Relaxed surfaces of CuNi7Si4 (Pm)

Miller indices refer to the conventional cell with roughly a = 5.0 Å, b = 3.8 Å, c = 7.0 Å, beta = 89.8°. A slab's termination, or an adsorbate's site, needn't be the most stable one. Unless it was free, the lattice is the bulk crystal's, which may come from another functional.

A (210) slab (5 Cu, 35 Ni and 20 Si atoms), relaxed in r2SCAN with the first 30 atoms held:
60
Lattice="7.0341 0 0 -0.0305 8.9521 0 0 0 23.13" pbc="T T F"
Si 2.775 2.001 5.821
Si 0.997 6.521 5.785
Ni 1.477 4.24 5.972
Ni 2.187 8.672 5.962
Ni 0.548 1.742 6.088
Ni 3.197 6.251 6.082
Ni 4.018 3.798 6.435
Cu 5.706 5.901 6.405
Si 4.408 8.144 6.366
Ni 5.014 1.474 6.489
Si 6.296 3.553 6.466
Ni 6.686 8.228 6.496
Si 0.976 0.559 7.882
Ni 2.129 2.82 7.933
Si 2.777 5.048 7.883
Ni 1.539 7.278 7.947
Ni 3.241 0.454 8.066
Ni 0.476 4.91 8.088
Ni 4.062 6.932 8.414
Si 4.37 2.4 8.505
Ni 6.712 2.401 8.504
Cu 5.624 0.114 8.577
Ni 5.09 4.594 8.572
Si 6.349 6.78 8.652
Ni 1.564 1.46 9.937
Si 0.951 3.701 9.934
Ni 2.135 5.944 9.925
Si 2.81 8.18 9.93
Ni 3.216 3.615 10.064
Ni 0.516 8.071 10.095
Ni 4.079 1.13 10.444
Si 4.363 5.546 10.525
Ni 6.712 5.537 10.548
Cu 5.641 3.26 10.616
Ni 5.075 7.74 10.603
Si 6.397 0.975 10.695
Ni 2.155 0.098 11.975
Si 2.875 2.344 12.028
Ni 1.589 4.565 11.983
Si 0.93 6.819 12.049
Ni 3.195 6.747 12.098
Ni 0.586 2.246 12.161
Ni 4.064 4.284 12.435
Ni 5.138 1.913 12.624
Cu 5.624 6.403 12.612
Si 4.382 8.685 12.585
Ni 6.729 8.701 12.567
Si 6.366 4.104 12.76
Ni 3.266 0.947 14.106
Ni 2.266 3.26 14.063
Ni 0.569 5.399 14.133
Si 2.839 5.581 14.114
Ni 1.54 7.721 14.083
Si 1.012 1.078 14.16
Ni 4.137 7.462 14.428
Ni 6.745 2.9 14.555
Ni 5.067 5.028 14.586
Cu 5.723 0.545 14.712
Si 4.473 2.799 14.718
Si 6.363 7.151 14.826

A (210) slab (5 Cu, 35 Ni and 20 Si atoms), relaxed in r2SCAN with the first 30 atoms held:
60
Lattice="7.0341 0 0 -0.0305 8.9521 0 0 0 23.13" pbc="T T F"
Si 6.367 7.149 5.796
Cu 5.72 0.54 5.916
Si 4.461 2.799 5.91
Ni 5.065 5.023 6.035
Ni 6.739 2.892 6.069
Ni 4.137 7.455 6.188
Ni 3.262 0.937 6.511
Si 1.009 1.07 6.479
Ni 0.563 5.385 6.477
Si 2.832 5.572 6.507
Ni 2.252 3.242 6.584
Ni 1.54 7.7 6.572
Si 6.355 4.1 7.86
Ni 5.118 1.91 7.995
Cu 5.646 6.397 8
Si 4.387 8.68 8.029
Ni 6.737 8.692 8.059
Ni 4.046 4.27 8.176
Ni 0.563 2.249 8.475
Ni 3.216 6.745 8.513
Si 2.841 2.357 8.648
Ni 1.564 4.59 8.64
Si 0.951 6.831 8.644
Ni 2.166 0.122 8.652
Si 6.38 0.957 9.925
Cu 5.624 3.244 10
Ni 5.09 7.724 10.005
Si 4.37 5.529 10.072
Ni 6.712 5.53 10.073
Ni 4.067 1.116 10.167
Ni 0.523 8.059 10.527
Ni 3.207 3.601 10.558
Ni 1.549 1.447 10.676
Si 0.932 3.68 10.661
Ni 2.147 5.924 10.68
Si 2.825 8.157 10.664
Si 6.37 6.787 12.036
Cu 5.633 0.135 12.06
Ni 6.683 2.413 12.13
Ni 5.093 4.625 12.06
Si 4.356 2.412 12.179
Ni 4.071 6.935 12.208
Ni 3.238 0.441 12.539
Ni 0.488 4.893 12.521
Si 0.978 0.559 12.739
Ni 2.112 2.811 12.687
Si 2.779 5.044 12.737
Ni 1.56 7.27 12.673
Ni 6.695 8.215 14.122
Ni 5 1.458 14.166
Si 6.294 3.545 14.167
Ni 4.017 3.796 14.195
Cu 5.719 5.886 14.253
Si 4.415 8.132 14.254
Ni 0.542 1.732 14.537
Ni 3.204 6.243 14.538
Ni 1.472 4.239 14.653
Ni 2.2 8.675 14.659
Si 2.764 2.008 14.811
Si 1.011 6.525 14.849

A (210) slab with H added as an adsorbate (5 Cu, 1 H, 35 Ni and 20 Si atoms), relaxed in r2SCAN with the first 30 atoms held:
61
Lattice="7.0341 0 0 -0.0305 8.9521 0 0 0 23.13" pbc="T T F"
Si 2.775 2.001 5.821
Si 0.997 6.521 5.785
Ni 1.477 4.24 5.972
Ni 2.187 8.672 5.962
Ni 0.548 1.742 6.088
Ni 3.197 6.251 6.082
Ni 4.018 3.798 6.435
Cu 5.706 5.901 6.405
Si 4.408 8.144 6.366
Ni 5.014 1.474 6.489
Si 6.296 3.553 6.466
Ni 6.686 8.228 6.496
Si 0.976 0.559 7.882
Ni 2.129 2.82 7.933
Si 2.777 5.048 7.883
Ni 1.539 7.278 7.947
Ni 3.241 0.454 8.066
Ni 0.476 4.91 8.088
Ni 4.062 6.932 8.414
Si 4.37 2.4 8.505
Ni 6.712 2.401 8.504
Cu 5.624 0.114 8.577
Ni 5.09 4.594 8.572
Si 6.349 6.78 8.652
Ni 1.564 1.46 9.937
Si 0.951 3.701 9.934
Ni 2.135 5.944 9.925
Si 2.81 8.18 9.93
Ni 3.216 3.615 10.064
Ni 0.516 8.071 10.095
Ni 4.075 1.131 10.44
Si 4.366 5.548 10.521
Cu 5.638 3.254 10.616
Ni 6.718 5.541 10.567
Ni 5.077 7.74 10.604
Si 6.387 0.966 10.694
Ni 2.174 0.112 11.974
Si 2.862 2.345 12.012
Ni 1.601 4.568 11.985
Ni 0.56 2.269 12.133
Si 0.94 6.826 12.079
Ni 3.2 6.754 12.092
Ni 4.065 4.278 12.426
Ni 5.106 1.904 12.64
Cu 5.614 6.43 12.629
Si 4.399 8.68 12.6
Ni 6.757 8.711 12.578
Si 6.364 4.131 12.744
Si 1.01 1.135 14.126
Ni 2.283 3.227 14.053
Ni 0.587 5.408 14.127
Si 2.853 5.558 14.098
Ni 1.553 7.766 14.143
Ni 3.268 0.893 14.195
Ni 6.73 2.928 14.542
Ni 4.134 7.448 14.483
Ni 5.08 5.028 14.576
Cu 5.766 0.54 14.719
Si 4.473 2.793 14.743
Si 6.376 7.131 14.861
H 2.925 8.424 15.08

A (210) slab with H added as an adsorbate (5 Cu, 1 H, 35 Ni and 20 Si atoms), relaxed in r2SCAN with the first 30 atoms held:
61
Lattice="7.0341 0 0 -0.0305 8.9521 0 0 0 23.13" pbc="T T F"
Si 6.367 7.149 5.796
Cu 5.72 0.54 5.916
Si 4.461 2.799 5.91
Ni 5.065 5.023 6.035
Ni 6.739 2.892 6.069
Ni 4.137 7.455 6.188
Ni 3.262 0.937 6.511
Si 1.009 1.07 6.479
Ni 0.563 5.385 6.477
Si 2.832 5.572 6.507
Ni 2.252 3.242 6.584
Ni 1.54 7.7 6.572
Si 6.355 4.1 7.86
Ni 5.118 1.91 7.995
Cu 5.646 6.397 8
Si 4.387 8.68 8.029
Ni 6.737 8.692 8.059
Ni 4.046 4.27 8.176
Ni 0.563 2.249 8.475
Ni 3.216 6.745 8.513
Si 2.841 2.357 8.648
Ni 1.564 4.59 8.64
Si 0.951 6.831 8.644
Ni 2.166 0.122 8.652
Si 6.38 0.957 9.925
Cu 5.624 3.244 10
Ni 5.09 7.724 10.005
Si 4.37 5.529 10.072
Ni 6.712 5.53 10.073
Ni 4.067 1.116 10.167
Ni 0.52 8.06 10.533
Ni 3.211 3.606 10.56
Ni 1.549 1.453 10.682
Si 0.934 3.69 10.672
Ni 2.14 5.939 10.663
Si 2.825 8.166 10.669
Cu 5.62 0.14 12.045
Si 6.365 6.786 12.033
Ni 6.693 2.419 12.134
Ni 5.099 4.618 12.071
Si 4.359 2.413 12.169
Ni 4.063 6.941 12.224
Ni 3.236 0.451 12.562
Ni 0.497 4.899 12.554
Si 0.964 0.557 12.744
Ni 2.121 2.825 12.696
Si 2.808 5.031 12.68
Ni 1.558 7.262 12.671
Ni 5.049 1.48 14.138
Ni 6.637 8.232 14.104
Si 6.32 3.566 14.177
Cu 5.656 5.909 14.239
Ni 4.016 3.803 14.253
Si 4.357 8.147 14.285
Ni 0.581 1.758 14.544
Ni 3.128 6.22 14.555
Si 2.822 1.902 14.748
Ni 1.52 4.275 14.693
Ni 2.135 8.623 14.661
Si 0.916 6.539 14.818
H 3.092 4.747 15.356

A (210) slab with H added as an adsorbate (5 Cu, 1 H, 35 Ni and 20 Si atoms), relaxed in r2SCAN with the first 30 atoms held:
61
Lattice="7.0341 0 0 -0.0305 8.9521 0 0 0 23.13" pbc="T T F"
Si 6.367 7.149 5.796
Cu 5.72 0.54 5.916
Si 4.461 2.799 5.91
Ni 5.065 5.023 6.035
Ni 6.739 2.892 6.069
Ni 4.137 7.455 6.188
Ni 3.262 0.937 6.511
Si 1.009 1.07 6.479
Ni 0.563 5.385 6.477
Si 2.832 5.572 6.507
Ni 2.252 3.242 6.584
Ni 1.54 7.7 6.572
Si 6.355 4.1 7.86
Ni 5.118 1.91 7.995
Cu 5.646 6.397 8
Si 4.387 8.68 8.029
Ni 6.737 8.692 8.059
Ni 4.046 4.27 8.176
Ni 0.563 2.249 8.475
Ni 3.216 6.745 8.513
Si 2.841 2.357 8.648
Ni 1.564 4.59 8.64
Si 0.951 6.831 8.644
Ni 2.166 0.122 8.652
Si 6.38 0.957 9.925
Cu 5.624 3.244 10
Ni 5.09 7.724 10.005
Si 4.37 5.529 10.072
Ni 6.712 5.53 10.073
Ni 4.067 1.116 10.167
Ni 0.519 8.058 10.524
Ni 3.215 3.598 10.581
Ni 1.553 1.447 10.676
Si 0.938 3.677 10.653
Ni 2.141 5.931 10.681
Si 2.815 8.166 10.662
Si 6.36 6.782 12.021
Cu 5.668 0.119 12.07
Ni 6.692 2.409 12.12
Ni 5.1 4.629 12.068
Si 4.372 2.409 12.209
Ni 4.048 6.922 12.182
Ni 3.275 0.438 12.538
Ni 0.49 4.897 12.506
Ni 2.106 2.79 12.705
Si 2.777 5.028 12.722
Ni 1.524 7.286 12.691
Si 1.013 0.573 12.758
Si 6.303 3.576 14.145
Ni 5.021 1.419 14.227
Ni 4.032 3.798 14.195
Si 4.43 8.079 14.208
Ni 6.72 8.297 14.238
Cu 5.761 5.924 14.259
Ni 3.207 6.224 14.523
Ni 0.551 1.77 14.571
Ni 1.48 4.252 14.642
Ni 2.261 8.697 14.667
Si 2.784 2.036 14.845
Si 1.034 6.548 14.882
H 6.411 0.759 15.147

A (210) slab with H added as an adsorbate (5 Cu, 1 H, 35 Ni and 20 Si atoms), relaxed in r2SCAN with the first 30 atoms held:
61
Lattice="7.0341 0 0 -0.0305 8.9521 0 0 0 23.13" pbc="T T F"
Si 6.367 7.149 5.796
Cu 5.72 0.54 5.916
Si 4.461 2.799 5.91
Ni 5.065 5.023 6.035
Ni 6.739 2.892 6.069
Ni 4.137 7.455 6.188
Ni 3.262 0.937 6.511
Si 1.009 1.07 6.479
Ni 0.563 5.385 6.477
Si 2.832 5.572 6.507
Ni 2.252 3.242 6.584
Ni 1.54 7.7 6.572
Si 6.355 4.1 7.86
Ni 5.118 1.91 7.995
Cu 5.646 6.397 8
Si 4.387 8.68 8.029
Ni 6.737 8.692 8.059
Ni 4.046 4.27 8.176
Ni 0.563 2.249 8.475
Ni 3.216 6.745 8.513
Si 2.841 2.357 8.648
Ni 1.564 4.59 8.64
Si 0.951 6.831 8.644
Ni 2.166 0.122 8.652
Si 6.38 0.957 9.925
Cu 5.624 3.244 10
Ni 5.09 7.724 10.005
Si 4.37 5.529 10.072
Ni 6.712 5.53 10.073
Ni 4.067 1.116 10.167
Ni 0.518 8.065 10.529
Ni 3.211 3.605 10.565
Ni 1.557 1.464 10.655
Si 0.933 3.69 10.667
Ni 2.146 5.932 10.686
Si 2.823 8.169 10.676
Si 6.364 6.783 12.022
Cu 5.628 0.119 12.076
Ni 6.691 2.412 12.135
Ni 5.103 4.628 12.053
Si 4.362 2.412 12.172
Ni 4.06 6.936 12.212
Ni 0.489 4.9 12.544
Ni 3.234 0.448 12.578
Si 0.957 0.544 12.678
Ni 2.11 2.8 12.68
Si 2.787 5.039 12.739
Ni 1.544 7.28 12.678
Ni 5.046 1.48 14.148
Si 6.339 3.554 14.187
Ni 4.064 3.819 14.191
Cu 5.679 5.919 14.228
Ni 6.7 8.244 14.2
Si 4.389 8.148 14.267
Ni 0.604 1.707 14.546
Ni 3.174 6.26 14.543
Ni 1.524 4.179 14.655
Ni 2.138 8.694 14.701
Si 2.84 2.019 14.776
Si 0.968 6.428 14.787
H 0.599 0.241 15.332

A (100) slab (2 Cu, 14 Ni and 8 Si atoms), relaxed in r2SCAN with the first 12 atoms held:
24
Lattice="3.7428 0 0 0 7.0341 0 0 0 23.5606" pbc="T T F"
Ni 1.871 5.553 6.021
Si 0 4.315 6.64
Si 1.871 0.718 6.707
Ni 1.871 3.029 6.684
Ni 0 6.537 7.31
Ni 0 1.903 7.819
Ni 1.871 4.901 8.316
Ni 1.871 0.322 9.015
Si 1.871 2.665 9.017
Si 0 6.083 9.498
Ni 0 3.818 9.654
Cu 0 1.41 10.331
Ni 1.871 5.481 10.774
Ni 1.871 2.963 11.318
Si 1.871 0.673 11.672
Si 0 4.175 11.969
Ni 0 6.463 12.167
Ni 0 1.921 12.713
Ni 1.871 4.879 13.244
Ni 1.871 0.249 13.874
Si 1.871 2.55 14.248
Ni 0 3.77 14.345
Si 0 6.036 14.441
Cu 0 1.282 15.085

A (100) slab (2 Cu, 14 Ni and 8 Si atoms), relaxed in r2SCAN with the first 12 atoms held:
24
Lattice="3.7428 0 0 0 7.0341 0 0 0 23.5606" pbc="T T F"
Cu 0 1.314 5.984
Si 0 6.066 6.634
Ni 0 3.8 6.741
Si 1.871 2.58 6.856
Ni 1.871 0.276 7.198
Ni 1.871 4.913 7.84
Ni 0 1.925 8.348
Ni 0 6.488 8.915
Si 0 4.193 9.113
Si 1.871 0.654 9.413
Ni 1.871 2.967 9.702
Ni 1.871 5.47 10.331
Cu 0 1.391 10.785
Ni 0 3.816 11.35
Si 0 6.059 11.592
Ni 1.871 0.348 12.074
Si 1.871 2.695 12.083
Ni 1.871 4.911 12.746
Ni 0 1.947 13.275
Ni 0 6.567 13.766
Si 1.871 0.756 14.372
Ni 1.871 3.069 14.414
Si 0 4.354 14.486
Ni 1.871 5.594 15.054

A (100) slab with H added as an adsorbate (4 Cu, 1 H, 28 Ni and 16 Si atoms), relaxed in r2SCAN with the first 24 atoms held:
49
Lattice="-7.4856 0 0 -3.7428 -7.0341 0 0 0 23.5606" pbc="T T F"
Ni -5.614 -1.481 6.021
Ni -1.871 -1.481 6.021
Si -7.486 -2.719 6.64
Si -3.743 -2.719 6.64
Si -9.357 -6.316 6.707
Si -5.614 -6.316 6.707
Ni -9.357 -4.005 6.684
Ni -5.614 -4.005 6.684
Ni -7.486 -0.498 7.31
Ni -3.743 -0.498 7.31
Ni -7.486 -5.131 7.819
Ni -3.743 -5.131 7.819
Ni -5.614 -2.133 8.316
Ni -1.871 -2.133 8.316
Ni -9.357 -6.712 9.015
Ni -5.614 -6.712 9.015
Si -9.357 -4.37 9.017
Si -5.614 -4.37 9.017
Si -7.486 -0.951 9.498
Si -3.743 -0.951 9.498
Ni -7.486 -3.216 9.654
Ni -3.743 -3.216 9.654
Cu -7.486 -5.624 10.331
Cu -3.743 -5.624 10.331
Ni -5.603 -1.552 10.765
Ni -1.882 -1.552 10.765
Ni -9.355 -4.092 11.307
Ni -5.616 -4.092 11.307
Si -9.34 -6.378 11.701
Si -5.631 -6.378 11.701
Si -7.486 -2.872 11.963
Si -3.743 -2.888 11.984
Ni -7.486 -0.562 12.149
Ni -3.743 -0.62 12.245
Ni -7.486 -5.139 12.71
Ni -3.743 -5.096 12.754
Ni -5.631 -2.188 13.197
Ni -1.855 -2.188 13.197
Ni -9.356 -6.833 13.912
Ni -5.616 -6.833 13.912
Si -9.365 -4.51 14.272
Si -5.606 -4.51 14.272
Ni -7.486 -3.308 14.339
Ni -3.743 -3.274 14.429
Si -7.486 -1.05 14.417
Si -3.743 -1.023 14.547
Cu -7.486 -5.766 15.098
Cu -3.743 -5.787 15.107
H -3.743 -2.248 15.684

A (100) slab with H added as an adsorbate (4 Cu, 1 H, 28 Ni and 16 Si atoms), relaxed in r2SCAN with the first 24 atoms held:
49
Lattice="-7.4856 0 0 -3.7428 -7.0341 0 0 0 23.5606" pbc="T T F"
Cu -7.486 -5.72 5.984
Cu -3.743 -5.72 5.984
Si -7.486 -0.968 6.634
Si -3.743 -0.968 6.634
Ni -7.486 -3.235 6.741
Ni -3.743 -3.235 6.741
Si -9.357 -4.454 6.856
Si -5.614 -4.454 6.856
Ni -9.357 -6.758 7.198
Ni -5.614 -6.758 7.198
Ni -5.614 -2.121 7.84
Ni -1.871 -2.121 7.84
Ni -7.486 -5.109 8.348
Ni -3.743 -5.109 8.348
Ni -7.486 -0.546 8.915
Ni -3.743 -0.546 8.915
Si -7.486 -2.841 9.113
Si -3.743 -2.841 9.113
Si -9.357 -6.38 9.413
Si -5.614 -6.38 9.413
Ni -9.357 -4.067 9.702
Ni -5.614 -4.067 9.702
Ni -5.614 -1.564 10.331
Ni -1.871 -1.564 10.331
Cu -7.488 -5.66 10.791
Cu -3.74 -5.66 10.79
Ni -7.484 -3.229 11.347
Ni -3.742 -3.23 11.347
Si -7.488 -0.982 11.604
Si -3.739 -0.983 11.606
Ni -9.356 -6.709 12.106
Ni -5.614 -6.7 12.096
Si -9.356 -4.368 12.087
Si -5.613 -4.373 12.068
Ni -5.611 -2.152 12.732
Ni -1.869 -2.163 12.728
Ni -7.51 -5.08 13.284
Ni -3.717 -5.081 13.284
Ni -7.503 -0.48 13.788
Ni -3.725 -0.478 13.789
Si -9.357 -6.286 14.415
Si -5.614 -6.319 14.406
Ni -5.614 -4.009 14.4
Si -7.468 -2.712 14.356
Si -3.761 -2.71 14.361
Ni -9.359 -3.971 14.543
Ni -5.615 -1.477 15.024
Ni -1.871 -1.549 15.106
H -1.826 -2.999 15.864

A (100) slab with H added as an adsorbate (4 Cu, 1 H, 28 Ni and 16 Si atoms), relaxed in r2SCAN with the first 24 atoms held:
49
Lattice="-7.4856 0 0 -3.7428 -7.0341 0 0 0 23.5606" pbc="T T F"
Ni -5.614 -1.481 6.021
Ni -1.871 -1.481 6.021
Si -7.486 -2.719 6.64
Si -3.743 -2.719 6.64
Si -9.357 -6.316 6.707
Si -5.614 -6.316 6.707
Ni -9.357 -4.005 6.684
Ni -5.614 -4.005 6.684
Ni -7.486 -0.498 7.31
Ni -3.743 -0.498 7.31
Ni -7.486 -5.131 7.819
Ni -3.743 -5.131 7.819
Ni -5.614 -2.133 8.316
Ni -1.871 -2.133 8.316
Ni -9.357 -6.712 9.015
Ni -5.614 -6.712 9.015
Si -9.357 -4.37 9.017
Si -5.614 -4.37 9.017
Si -7.486 -0.951 9.498
Si -3.743 -0.951 9.498
Ni -7.486 -3.216 9.654
Ni -3.743 -3.216 9.654
Cu -7.486 -5.624 10.331
Cu -3.743 -5.624 10.331
Ni -5.614 -1.554 10.777
Ni -1.872 -1.554 10.777
Ni -9.358 -4.072 11.314
Ni -5.613 -4.072 11.315
Si -9.358 -6.372 11.674
Si -5.613 -6.372 11.674
Si -3.743 -2.861 11.989
Si -7.486 -2.848 11.958
Ni -7.486 -0.575 12.183
Ni -3.743 -0.571 12.189
Ni -7.486 -5.116 12.7
Ni -3.742 -5.097 12.723
Ni -5.577 -2.156 13.245
Ni -1.909 -2.156 13.245
Ni -9.374 -6.768 13.891
Ni -5.597 -6.769 13.891
Si -9.353 -4.459 14.128
Si -5.618 -4.46 14.127
Ni -7.485 -3.234 14.305
Ni -3.743 -3.287 14.543
Si -7.485 -0.959 14.472
Si -3.743 -1.013 14.484
Cu -7.485 -5.732 15.051
Cu -3.743 -5.678 15.175
H -3.744 -4.095 15.909

A (100) slab with H added as an adsorbate (4 Cu, 1 H, 28 Ni and 16 Si atoms), relaxed in r2SCAN with the first 24 atoms held:
49
Lattice="-7.4856 0 0 -3.7428 -7.0341 0 0 0 23.5606" pbc="T T F"
Cu -7.486 -5.72 5.984
Cu -3.743 -5.72 5.984
Si -7.486 -0.968 6.634
Si -3.743 -0.968 6.634
Ni -7.486 -3.235 6.741
Ni -3.743 -3.235 6.741
Si -9.357 -4.454 6.856
Si -5.614 -4.454 6.856
Ni -9.357 -6.758 7.198
Ni -5.614 -6.758 7.198
Ni -5.614 -2.121 7.84
Ni -1.871 -2.121 7.84
Ni -7.486 -5.109 8.348
Ni -3.743 -5.109 8.348
Ni -7.486 -0.546 8.915
Ni -3.743 -0.546 8.915
Si -7.486 -2.841 9.113
Si -3.743 -2.841 9.113
Si -9.357 -6.38 9.413
Si -5.614 -6.38 9.413
Ni -9.357 -4.067 9.702
Ni -5.614 -4.067 9.702
Ni -5.614 -1.564 10.331
Ni -1.871 -1.564 10.331
Cu -7.484 -5.652 10.798
Cu -3.747 -5.659 10.78
Ni -7.486 -3.221 11.347
Ni -3.745 -3.227 11.335
Si -7.496 -0.975 11.6
Si -3.743 -0.991 11.628
Ni -9.353 -6.693 12.087
Ni -5.624 -6.686 12.105
Si -9.357 -4.345 12.096
Si -5.601 -4.339 12.088
Ni -5.648 -2.115 12.742
Ni -1.885 -2.13 12.738
Ni -3.732 -5.14 13.244
Ni -7.456 -5.046 13.313
Ni -7.516 -0.491 13.777
Ni -3.729 -0.468 13.802
Si -9.368 -6.284 14.375
Si -5.598 -6.276 14.412
Ni -9.398 -3.979 14.418
Ni -5.521 -3.954 14.43
Si -7.469 -2.742 14.414
Si -3.708 -2.591 14.728
Ni -1.82 -1.48 15.117
Ni -5.652 -1.446 15.05
H -2.781 -2.139 16.163

A (013) slab (5 Cu, 35 Ni and 20 Si atoms), relaxed in r2SCAN with the first 30 atoms held:
60
Lattice="4.9099 0 0 0.0437 13.2497 0 0 0 22.5849" pbc="T T F"
Si 1.407 0.839 5.951
Ni 0.713 3.081 6.026
Ni 2.115 5.289 6.023
Si 0.994 7.485 5.958
Ni 1.627 9.706 6.013
Si 3.287 3.323 6.059
Cu 4.568 5.482 6.085
Si 3.912 9.99 6.145
Ni 0.248 11.912 6.054
Ni 3.967 1.08 6.188
Ni 3.345 7.714 6.236
Ni 2.709 12.145 6.296
Ni 2.224 2.141 7.829
Ni 0.189 8.757 7.838
Si 1.064 4.414 7.87
Si 1.441 11.004 7.873
Ni 0.747 0.008 8.026
Ni 1.663 6.645 8.009
Si 3.322 0.14 8.151
Ni 3.395 4.55 8.2
Si 3.935 6.812 8.231
Ni 4.044 11.17 8.224
Cu 4.667 2.388 8.268
Ni 2.658 9.05 8.325
Ni 0.2 5.588 9.794
Ni 2.272 12.226 9.816
Si 1.104 1.235 9.896
Ni 1.61 3.456 9.917
Si 1.426 7.847 9.876
Ni 0.844 10.086 9.925
Ni 3.369 1.383 10.182
Ni 4.055 8.008 10.211
Si 3.422 10.216 10.177
Si 3.859 3.66 10.261
Ni 2.663 5.884 10.311
Cu 4.737 12.485 10.261
Ni 0.193 2.426 11.747
Ni 2.263 9.058 11.778
Ni 1.585 0.307 11.871
Si 1.431 4.666 11.893
Ni 0.84 6.921 11.878
Si 1.155 11.302 11.945
Ni 3.424 11.469 12.085
Ni 4.066 4.869 12.159
Si 3.419 7.098 12.247
Si 3.859 0.519 12.288
Ni 2.634 2.715 12.275
Cu 4.753 9.313 12.268
Ni 0.264 12.524 13.729
Ni 2.204 5.894 13.752
Si 1.393 1.445 13.943
Ni 0.841 3.71 13.891
Si 1.127 8.049 13.99
Ni 1.577 10.338 13.953
Ni 2.691 12.774 14.038
Ni 4.023 1.758 14.149
Ni 3.404 8.428 14.128
Si 3.387 3.951 14.195
Cu 4.673 6.13 14.209
Si 3.891 10.682 14.255

A (013) slab (5 Cu, 35 Ni and 20 Si atoms), relaxed in r2SCAN with the first 30 atoms held:
60
Lattice="4.9099 0 0 0.0437 13.2497 0 0 0 22.5849" pbc="T T F"
Si 3.89 10.7 5.821
Ni 4.027 1.779 5.929
Si 3.392 3.973 5.884
Cu 4.672 6.15 5.874
Ni 3.402 8.445 5.959
Ni 2.695 12.797 6.034
Si 1.395 1.463 6.141
Si 1.126 8.066 6.097
Ni 1.577 10.356 6.131
Ni 0.846 3.73 6.191
Ni 2.203 5.913 6.338
Ni 0.268 12.54 6.353
Si 3.862 0.539 7.79
Ni 2.639 2.734 7.802
Si 3.415 7.118 7.846
Cu 4.749 9.333 7.811
Ni 4.059 4.893 7.923
Ni 3.424 11.496 7.987
Si 1.152 11.316 8.143
Ni 1.593 0.319 8.212
Si 1.428 4.68 8.196
Ni 0.832 6.936 8.209
Ni 0.202 2.439 8.326
Ni 2.256 9.075 8.303
Si 3.874 3.68 9.811
Ni 2.644 5.899 9.794
Cu 4.736 12.502 9.829
Ni 3.384 1.42 9.894
Ni 4.045 8.054 9.879
Si 3.415 10.254 9.892
Si 1.099 1.284 10.175
Ni 1.621 3.503 10.193
Si 1.429 7.892 10.171
Ni 0.828 10.123 10.15
Ni 0.201 5.594 10.297
Ni 2.267 12.233 10.276
Cu 4.663 2.408 11.82
Ni 2.651 9.069 11.753
Si 3.315 0.152 11.938
Ni 3.394 4.564 11.889
Si 3.943 6.821 11.859
Ni 4.04 11.184 11.861
Ni 0.739 0.034 12.043
Ni 1.669 6.678 12.049
Si 1.056 4.444 12.224
Ni 0.185 8.777 12.234
Si 1.438 11.027 12.208
Ni 2.222 2.155 12.253
Ni 3.341 7.734 13.842
Ni 2.709 12.157 13.794
Ni 3.963 1.098 13.897
Si 3.914 10.006 13.937
Si 3.279 3.341 14.023
Cu 4.56 5.498 14.01
Ni 0.248 11.934 14.022
Si 1.405 0.853 14.124
Ni 0.713 3.097 14.06
Ni 2.109 5.318 14.054
Si 0.989 7.502 14.109
Ni 1.624 9.723 14.065
